Relaxed crystal structures

ScWSi (Pnma), relaxed in r2SCAN+rVV10:
{"group": "Pnma", "cell": {"a": 6.995, "b": 3.523, "c": 8.147}, "sites": [["Sc", "4c", 0.0419, 0.25, 0.1641], ["W", "4c", 0.1264, 0.25, 0.557], ["Si", "4c", 0.258, 0.25, 0.8586]]}

W2AlSi3 (P4mm), relaxed in r2SCAN+rVV10:
{"group": "P4mm", "cell": {"a": 3.206, "c": 8.026}, "sites": [["W", "1a", 0, 0, 0], ["W", "1b", 0.5, 0.5, 0.4833], ["Al", "1a", 0, 0, 0.6632], ["Si", "1a", 0, 0, 0.3307], ["Si", "1b", 0.5, 0.5, 0.1619], ["Si", "1b", 0.5, 0.5, 0.8319]]}

W2AlSi3 (P3112), relaxed in r2SCAN+rVV10:
{"group": "P3_112", "cell": {"a": 4.662, "c": 13.06}, "sites": [["W", "3a", 0.4969, 0.5031, "1/3"], ["W", "3b", 0.5039, 0.4961, "5/6"], ["Al", "3a", 0.1598, 0.8402, "1/3"], ["Si", "3a", 0.8351, 0.1649, "1/3"], ["Si", "3b", 0.1633, 0.8367, "5/6"], ["Si", "3b", 0.8407, 0.1593, "5/6"]]}

Ti2WIn (P4/mmm), relaxed in r2SCAN+rVV10:
{"group": "P4/mmm", "cell": {"a": 3.284, "c": 6.39}, "sites": [["Ti", "2g", 0, 0, 0.2221], ["W", "1c", 0.5, 0.5, 0], ["In", "1d", 0.5, 0.5, 0.5]]}

Ti2WIn (Fm-3m), relaxed in r2SCAN+rVV10:
{"group": "Fm-3m", "cell": {"a": 6.472}, "sites": [["Ti", "8c", 0.25, 0.25, 0.25], ["W", "4a", 0, 0, 0], ["In", "4b", 0.5, 0.5, 0.5]]}

ZrW2 (Fd-3m), relaxed in r2SCAN+rVV10:
{"group": "Fd-3m", "origin": 2, "cell": {"a": 7.613}, "sites": [["Zr", "8a", 0.125, 0.125, 0.125], ["W", "16d", 0.5, 0.5, 0.5]]}

TiWRe2 (Fm-3m), relaxed in r2SCAN+rVV10:
{"group": "Fm-3m", "cell": {"a": 6.217}, "sites": [["Ti", "4a", 0, 0, 0], ["W", "4b", 0.5, 0.5, 0.5], ["Re", "8c", 0.25, 0.25, 0.25]]}

Zr5W (P-6m2), relaxed in r2SCAN+rVV10:
{"group": "P-6m2", "cell": {"a": 3.248, "c": 14.498}, "sites": [["W", "1a", 0, 0, 0], ["Zr", "2h", "1/3", "2/3", 0.143], ["Zr", "2g", 0, 0, 0.3252], ["Zr", "1d", "1/3", "2/3", 0.5]]}
